Relaxed structures from a DFT study of a vacancy of Si next to interstitial H in SiC (P63mc); 4H polytype, on the hexagonal site of Si

They can include metastable forms, forms that only their symmetry keeps from distorting, and reference structures, such as a clean host or a free molecule. Many lattices were held, and may come from another functional. Learned potentials proposed many of the starting structures, and made any amorphous part.

A supercell with the defect (80 C, 1 H and 79 Si atoms, net moment 3 μB), relaxed in HSE06:
160
Lattice="-6.1558 10.6622 0 7.6948 -2.6655 -10.0772 -12.3116 -5.3311 0" pbc="T T T"
C -6.346 -5.224 -8.265
C -2.884 -5.219 -8.265
C -10.775 2.447 -8.265
C -7.701 -2.655 -8.188
C -4.616 -2.661 -8.186
C 1.538 -2.665 -8.188
C 4.613 -2.668 -8.187
C -1.529 -2.649 -8.187
C -9.227 -0.01 -8.188
C -6.154 0.002 -8.187
C -3.079 0.001 -8.188
C -0.003 0.005 -8.189
C 3.059 0 -8.188
C -7.69 2.664 -8.186
C -4.615 2.666 -8.187
C -1.541 2.661 -8.189
C 1.539 2.667 -8.189
C -6.136 5.332 -8.188
C -3.073 5.331 -8.188
C -0.008 5.316 -8.188
Si 0 -3.553 -7.559
Si -7.693 -0.887 -7.556
Si -4.617 -0.885 -7.557
Si -1.538 -0.879 -7.558
Si 1.528 -0.888 -7.559
Si -6.153 1.776 -7.557
Si -3.079 1.775 -7.559
Si 0 1.779 -7.56
Si 3.076 1.777 -7.559
Si -4.608 4.441 -7.558
Si -1.543 4.434 -7.558
Si 1.539 4.442 -7.559
Si -3.081 7.106 -7.558
Si -6.155 -3.534 -7.548
Si -3.077 -3.531 -7.549
Si 4.596 -0.9 -7.549
Si -9.216 1.769 -7.549
Si -7.674 4.432 -7.549
Si -0.021 7.096 -7.549
H -10.775 4.443 -6.696
C -7.7 -6.222 -5.659
C -9.235 -3.554 -5.663
C -6.156 -3.551 -5.659
C -3.08 -3.551 -5.66
C -10.774 -0.888 -5.663
C -7.695 -0.888 -5.661
C -4.619 -0.888 -5.661
C -1.541 -0.886 -5.663
C 1.535 -0.889 -5.663
C -12.317 1.775 -5.659
C -9.232 1.777 -5.659
C -6.157 1.777 -5.662
C -3.08 1.776 -5.663
C -0.001 1.778 -5.664
C -7.692 4.441 -5.659
C -4.616 4.442 -5.662
C -1.541 4.441 -5.663
C -6.158 7.108 -5.663
C -3.08 7.108 -5.664
C -10.774 4.443 -5.591
Si -6.164 -5.326 -5.034
Si -7.695 -2.664 -5.04
Si -4.617 -2.663 -5.036
Si -1.539 -2.663 -5.042
Si -9.233 0.001 -5.041
Si -6.156 0.001 -5.038
Si -3.079 0.001 -5.04
Si -0.001 0.002 -5.042
Si 3.075 0.001 -5.041
Si -10.773 2.657 -5.034
Si -7.694 2.666 -5.036
Si -4.617 2.666 -5.041
Si -1.54 2.665 -5.042
Si 1.539 2.667 -5.043
Si -9.226 5.336 -5.035
Si -6.153 5.332 -5.04
Si -3.077 5.332 -5.041
Si -0.001 5.33 -5.04
Si -4.617 7.997 -5.042
Si -1.541 7.996 -5.036
C -9.234 -5.332 -3.15
C -10.772 -2.665 -3.153
C -7.693 -2.667 -3.152
C -12.312 0 -3.15
C -9.234 0.002 -3.152
C -3.079 -0.001 -3.151
C 0 -0.001 -3.153
C -4.619 2.664 -3.153
C -1.54 2.665 -3.153
C -3.077 5.333 -3.153
C -7.696 7.995 -3.153
C -4.615 7.995 -3.153
C -4.616 -2.665 -3.147
C -6.156 0 -3.149
C -13.851 2.665 -3.147
C -10.773 2.661 -3.145
C -7.695 2.666 -3.148
C -12.315 5.333 -3.144
C -9.231 5.332 -3.145
C -6.155 5.331 -3.15
Si -10.772 -4.443 -2.525
Si -7.696 -4.442 -2.517
Si -12.311 -1.777 -2.525
Si -9.229 -1.774 -2.528
Si -6.155 -1.777 -2.519
Si -3.076 -1.777 -2.52
Si -13.85 0.888 -2.519
Si -10.772 0.887 -2.517
Si -7.694 0.889 -2.519
Si -4.616 0.889 -2.52
Si -1.539 0.888 -2.526
Si -15.389 3.554 -2.519
Si -12.311 3.554 -2.518
Si -9.234 3.554 -2.519
Si -6.155 3.555 -2.52
Si -3.081 3.556 -2.529
Si -10.772 6.22 -2.519
Si -7.693 6.22 -2.518
Si -4.615 6.22 -2.521
Si -6.155 8.881 -2.529
C -10.771 -4.443 -0.629
C -12.311 -1.777 -0.629
C -9.223 -1.771 -0.637
C -6.152 -1.777 -0.623
C -13.849 0.888 -0.622
C -10.772 0.887 -0.621
C -7.692 0.89 -0.624
C -4.615 0.889 -0.623
C -1.539 0.888 -0.63
C -15.389 3.555 -0.623
C -12.311 3.554 -0.622
C -9.234 3.553 -0.623
C -6.156 3.555 -0.624
C -3.086 3.559 -0.638
C -13.851 6.221 -0.621
C -10.772 6.22 -0.622
C -7.694 6.219 -0.623
C -4.615 6.22 -0.625
C -9.231 8.886 -0.623
C -6.155 8.875 -0.638
Si -10.773 -2.666 -0.025
Si -7.693 -2.665 -0.001
Si -12.311 -0.002 0
Si -9.232 0.001 -0.001
Si -6.155 0 -0.002
Si -3.077 0 -0.001
Si -0.001 0 -0.025
Si -13.851 2.665 -0.001
Si -10.773 2.664 -0.001
Si -7.695 2.666 -0.002
Si -4.618 2.665 -0.002
Si -1.538 2.664 -0.025
Si -15.391 5.331 0
Si -12.312 5.331 -0.001
Si -9.234 5.329 -0.002
Si -6.155 5.331 -0.002
Si -3.079 5.33 -0.003
Si -10.771 7.996 -0.002
Si -7.694 7.995 -0.002
Si -4.617 7.996 -0.003

A supercell with the defect (80 C, 1 H and 79 Si atoms, net moment 1 μB), relaxed in HSE06:
160
Lattice="-6.1558 10.6622 0 7.6948 -2.6655 -10.0772 -12.3116 -5.3311 0" pbc="T T T"
C 1.538 -2.854 -8.268
C -0.18 0.094 -8.266
C 3.263 0.098 -8.265
C -6.137 -5.331 -8.187
C -3.073 -5.331 -8.188
C -7.688 -2.655 -8.187
C -4.619 -2.665 -8.188
C -1.545 -2.667 -8.188
C 4.625 -2.667 -8.186
C -9.235 0 -8.187
C -6.16 0.004 -8.189
C -3.097 0 -8.188
C -10.77 2.665 -8.187
C -7.695 2.663 -8.188
C -4.617 2.668 -8.188
C -1.545 2.672 -8.189
C 1.54 2.667 -8.185
C -6.16 5.325 -8.188
C -3.075 5.326 -8.19
C 0.002 5.331 -8.187
Si -4.608 -6.221 -7.557
Si -6.156 -3.555 -7.558
Si -3.082 -3.556 -7.559
Si -7.695 -0.883 -7.558
Si -4.628 -0.889 -7.559
Si -1.559 -0.901 -7.55
Si -9.234 1.775 -7.559
Si -6.156 1.779 -7.56
Si -3.081 1.776 -7.559
Si -7.697 4.438 -7.558
Si -4.618 4.445 -7.558
Si -1.536 4.445 -7.555
Si 1.539 4.444 -7.557
Si 0.004 7.106 -7.557
Si -0.019 -3.555 -7.549
Si 4.636 -0.901 -7.549
Si 0.007 1.789 -7.546
Si 3.075 1.791 -7.548
Si -3.06 7.113 -7.547
H 1.539 -0.883 -6.675
C -7.692 -6.221 -5.658
C -9.236 -3.552 -5.659
C -6.157 -3.555 -5.663
C -3.079 -3.554 -5.664
C -10.775 -0.889 -5.662
C -7.697 -0.887 -5.663
C -4.62 -0.889 -5.664
C -1.543 -0.89 -5.659
C -12.313 1.776 -5.662
C -9.235 1.776 -5.664
C -6.157 1.778 -5.665
C -3.079 1.777 -5.664
C 0 1.778 -5.658
C -10.771 4.442 -5.662
C -7.696 4.442 -5.663
C -4.618 4.444 -5.664
C -1.54 4.443 -5.662
C -6.159 7.109 -5.659
C -3.077 7.11 -5.659
C 1.539 -0.885 -5.576
Si -9.225 -5.326 -5.028
Si -6.153 -5.33 -5.039
Si -10.773 -2.665 -5.035
Si -7.695 -2.664 -5.042
Si -4.617 -2.665 -5.042
Si -1.541 -2.665 -5.036
Si -9.235 0 -5.041
Si -6.157 0.002 -5.043
Si -3.08 0.001 -5.041
Si -0.008 0.004 -5.028
Si -13.849 2.667 -5.035
Si -10.773 2.665 -5.041
Si -7.695 2.666 -5.043
Si -4.617 2.667 -5.043
Si -1.539 2.667 -5.041
Si -9.233 5.333 -5.041
Si -6.157 5.332 -5.041
Si -3.078 5.333 -5.041
Si 0 5.332 -5.038
Si -4.617 7.991 -5.028
C -7.696 -2.667 -3.153
C -4.615 -2.667 -3.153
C -9.236 -0.001 -3.152
C -6.156 -0.001 -3.154
C -3.078 -0.001 -3.151
C -10.775 2.664 -3.153
C -7.696 2.666 -3.154
C -4.616 2.666 -3.154
C -1.537 2.664 -3.152
C -9.233 5.333 -3.153
C -6.156 5.331 -3.15
C -3.078 5.333 -3.152
C -9.229 -5.329 -3.14
C -10.772 -2.666 -3.147
C -12.312 -0.001 -3.149
C -0.005 0.002 -3.14
C -13.85 2.665 -3.147
C -12.31 5.331 -3.149
C -7.695 7.996 -3.147
C -4.617 7.991 -3.14
Si -10.772 -4.443 -2.517
Si -7.692 -4.441 -2.516
Si -12.311 -1.777 -2.519
Si -9.232 -1.777 -2.52
Si -6.155 -1.78 -2.53
Si -3.077 -1.777 -2.52
Si -13.85 0.889 -2.519
Si -10.772 0.889 -2.52
Si -7.696 0.888 -2.529
Si -4.615 0.888 -2.528
Si -1.54 0.89 -2.516
Si -15.389 3.554 -2.517
Si -12.311 3.555 -2.52
Si -9.237 3.556 -2.53
Si -6.156 3.554 -2.526
Si -3.073 3.557 -2.528
Si -10.771 6.22 -2.521
Si -7.694 6.219 -2.519
Si -4.616 6.217 -2.516
Si -6.156 8.885 -2.516
C -10.771 -4.442 -0.621
C -12.309 -1.777 -0.623
C -9.231 -1.776 -0.624
C -6.154 -1.785 -0.64
C -13.849 0.889 -0.623
C -10.771 0.889 -0.624
C -7.696 0.887 -0.634
C -4.614 0.887 -0.634
C -1.539 0.889 -0.62
C -15.389 3.553 -0.621
C -12.312 3.555 -0.624
C -9.242 3.558 -0.64
C -6.155 3.553 -0.63
C -3.068 3.559 -0.638
C -13.848 6.221 -0.621
C -10.77 6.221 -0.624
C -7.693 6.218 -0.622
C -4.616 6.217 -0.62
C -9.232 8.886 -0.623
C -6.155 8.885 -0.621
Si -10.771 -2.666 -0.001
Si -7.693 -2.665 -0.002
Si -12.312 -0.001 -0.002
Si -9.233 0 -0.003
Si -6.156 0.004 -0.03
Si -3.078 0 -0.001
Si 0 -0.001 0
Si -13.851 2.666 -0.002
Si -10.774 2.666 -0.003
Si -7.695 2.662 -0.026
Si -4.617 2.662 -0.026
Si -1.538 2.666 -0.001
Si -15.389 5.33 -0.001
Si -12.31 5.332 -0.001
Si -9.234 5.329 -0.004
Si -6.156 5.327 0
Si -3.077 5.329 -0.001
Si -10.773 7.997 -0.005
Si -7.695 7.995 -0.001
Si -4.617 7.994 -0.001
